Relaxed structures from a DFT study of Ge on In's site at the coherent twin boundary on (111) in InAs (F-43m)

They can include metastable forms and reference structures, such as a clean host or a free molecule. Learned potentials proposed many of the starting structures, and made any amorphous part.

A guest at one site (As120GeIn119, charge +1), relaxed in r2SCAN:
240
Lattice="12.9594 -7.4821 0 0 14.9643 0 0 0 35.287" pbc="T T T"
In 6.5 -3.752 -0.001
In 10.841 -3.745 0.014
In 4.295 -0.032 0.014
In 2.12 3.736 0.014
In 6.462 3.73 -0.001
In 10.785 3.78 0.014
In 0.001 7.505 -0.001
In 8.666 7.45 0.013
In 2.176 11.262 0.014
As 0.001 0.001 2.485
As 6.479 -3.739 2.639
As 10.791 -3.735 2.645
As 4.33 0.007 2.645
As 8.64 0.001 2.634
As 2.17 3.747 2.645
As 6.482 3.743 2.639
As 10.801 3.731 2.645
As 0.001 7.482 2.638
As 4.321 7.483 2.634
As 8.631 7.489 2.645
As 2.16 11.213 2.645
In 8.633 -4.983 3.533
In 2.171 -1.252 3.479
In 6.489 -1.249 3.528
In 10.799 -1.237 3.528
In 0.001 2.507 3.479
In 4.328 2.5 3.533
In 8.633 2.489 3.528
In 2.162 6.246 3.528
In 6.472 6.233 3.528
In 10.79 6.23 3.479
In 0.001 9.969 3.533
In 4.328 9.971 3.528
As 2.141 -1.234 6.124
As 0.001 2.472 6.124
As 10.821 6.248 6.124
As 8.638 -4.985 6.167
As 6.478 -1.242 6.164
As 10.798 -1.249 6.164
As 4.323 2.497 6.167
As 8.645 2.495 6.164
As 2.163 6.233 6.164
As 6.483 6.24 6.164
As 0.001 9.974 6.167
As 4.317 9.977 6.164
In 10.8 -6.233 7.046
In 4.307 -2.484 7.031
In 2.162 1.249 7.046
In 0.001 4.973 7.03
In 8.655 4.998 7.031
In 0.001 12.471 7.046
In 8.637 -2.492 7.057
In 10.802 1.245 7.057
In 6.484 1.252 7.057
In 4.325 4.99 7.057
In 2.16 8.727 7.057
In 6.478 8.734 7.056
As 10.801 -6.235 9.695
As 4.313 -2.489 9.685
As 8.637 -2.493 9.704
As 2.158 1.247 9.695
As 6.481 1.25 9.704
As 10.8 1.245 9.704
As 0 4.98 9.684
As 4.322 4.989 9.704
As 8.647 4.993 9.685
As 2.159 8.728 9.704
As 6.478 8.732 9.704
As 0 12.473 9.695
In 8.64 -4.988 10.583
In 10.803 -1.252 10.58
In 2.158 -1.246 10.583
In 6.473 -1.247 10.58
In 0 2.493 10.583
In 4.318 2.494 10.583
In 8.642 2.5 10.58
In 2.156 6.231 10.58
In 6.485 6.235 10.58
In 10.801 6.236 10.583
In 0 9.978 10.583
In 4.317 9.982 10.58
As 8.641 -4.988 13.225
As 2.16 -1.247 13.225
As 6.477 -1.248 13.222
As 10.801 -1.248 13.222
As 0 2.494 13.225
As 4.319 2.494 13.225
As 8.64 2.497 13.222
As 2.158 6.234 13.222
As 6.482 6.234 13.222
As 10.8 6.236 13.225
As 0 9.978 13.225
As 4.32 9.979 13.222
In 6.48 -3.741 14.107
In 10.799 -3.741 14.108
In 0 0 14.107
In 4.319 0 14.108
In 8.639 0 14.1
In 2.159 3.741 14.108
In 6.479 3.741 14.107
In 10.799 3.741 14.108
In 0 7.483 14.107
In 4.319 7.482 14.1
In 8.639 7.482 14.108
In 2.159 11.223 14.108
As 8.639 0 16.747
As 4.319 7.482 16.747
As 6.48 -3.742 16.752
As 10.799 -3.741 16.753
As 0 0 16.752
As 4.319 0 16.753
As 2.159 3.741 16.753
As 6.479 3.74 16.752
As 10.799 3.741 16.753
As 0 7.483 16.752
As 8.639 7.482 16.753
As 2.16 11.223 16.753
In 10.799 -6.236 17.633
In 4.32 -2.495 17.632
In 8.639 -2.493 17.632
In 2.159 1.247 17.633
In 6.48 1.246 17.632
In 10.797 1.246 17.632
In -0.001 4.988 17.632
In 4.319 4.989 17.632
In 8.638 4.987 17.632
In 2.16 8.728 17.632
In 6.478 8.728 17.632
In -0.001 12.47 17.633
As 10.799 -6.236 20.28
As 4.32 -2.495 20.279
As 8.64 -2.494 20.28
As 2.159 1.246 20.28
As 6.48 1.245 20.28
As 10.797 1.246 20.28
As -0.001 4.988 20.279
As 4.318 4.989 20.28
As 8.639 4.987 20.279
As 2.161 8.728 20.28
As 6.478 8.727 20.28
As -0.001 12.47 20.28
In 6.479 -1.249 21.16
In 10.8 -1.248 21.16
In -0.001 2.494 21.158
In 4.319 2.493 21.155
In 8.638 2.494 21.16
In 2.158 6.235 21.16
In 6.479 6.233 21.16
In 10.798 6.234 21.158
In -0.001 9.975 21.155
In 4.32 9.976 21.16
In 8.638 9.975 21.155
In 2.16 13.716 21.158
As 8.641 -4.99 23.804
As 6.479 -1.252 23.809
As 2.161 -1.249 23.807
As 10.802 -1.246 23.809
As 0 2.494 23.807
As 4.318 2.492 23.804
As 8.636 2.495 23.809
As 2.157 6.236 23.809
As 6.479 6.231 23.809
As 10.798 6.233 23.807
As 0 9.977 23.804
As 4.322 9.977 23.809
In 10.798 -3.742 24.688
In 4.32 0 24.688
In 8.639 -0.001 24.686
In 2.16 3.74 24.688
In 6.473 3.736 24.696
In 10.799 3.738 24.688
In -0.001 7.487 24.696
In 4.319 7.481 24.686
In 8.638 7.482 24.688
In 2.159 11.22 24.688
In 6.485 11.218 24.696
In -0.001 14.963 24.683
As 10.799 -3.738 27.349
As 0.001 -0.001 27.344
As 4.324 -0.002 27.35
As 8.64 -0.001 27.344
As 2.161 3.744 27.349
As 10.797 3.737 27.35
As 4.32 7.481 27.344
As 8.636 7.48 27.35
As 2.164 11.219 27.349
As 6.495 -3.75 27.359
As 6.466 3.732 27.359
As 0.001 7.498 27.359
In 8.656 -4.998 28.246
In 6.486 -1.252 28.221
In 2.162 -1.249 28.209
In 10.802 -1.241 28.221
In 0.001 2.495 28.209
In 4.305 2.484 28.246
In 8.634 2.491 28.221
In 2.159 6.241 28.221
In 6.476 6.23 28.221
In 10.799 6.233 28.209
In 0.001 9.993 28.246
In 4.327 9.974 28.221
As 8.667 -5.004 30.908
As 2.172 -1.255 30.863
As 6.491 -1.254 30.871
As 10.8 -1.235 30.871
As 0 2.507 30.863
As 4.294 2.478 30.908
As 8.63 2.488 30.871
As 2.16 6.247 30.871
As 6.47 6.228 30.871
As 10.788 6.228 30.863
As 0.001 10.006 30.908
As 4.331 9.97 30.871
In 4.334 -2.502 31.741
In 0.001 5.004 31.741
In 8.627 4.98 31.741
In 10.842 -6.259 31.755
In 8.652 -2.497 31.753
In 2.12 1.223 31.754
In 6.473 1.238 31.753
In 10.797 1.258 31.753
In 4.309 4.985 31.753
In 2.165 8.74 31.753
In 6.489 8.72 31.753
In 0.001 12.517 31.754
As 4.339 -2.504 34.388
As 8.668 -2.515 34.4
As 2.036 1.176 34.45
As 6.447 1.233 34.401
As 10.805 1.283 34.401
As 0.001 5.009 34.388
As 4.292 4.967 34.401
As 8.622 4.978 34.389
As 6.513 8.715 34.4
As 2.157 8.764 34.401
As 0.001 12.614 34.45
As 10.925 -6.306 34.45
Ge 0.001 0.001 35.283
In 8.641 0.001 35.28
In 4.321 7.483 35.28
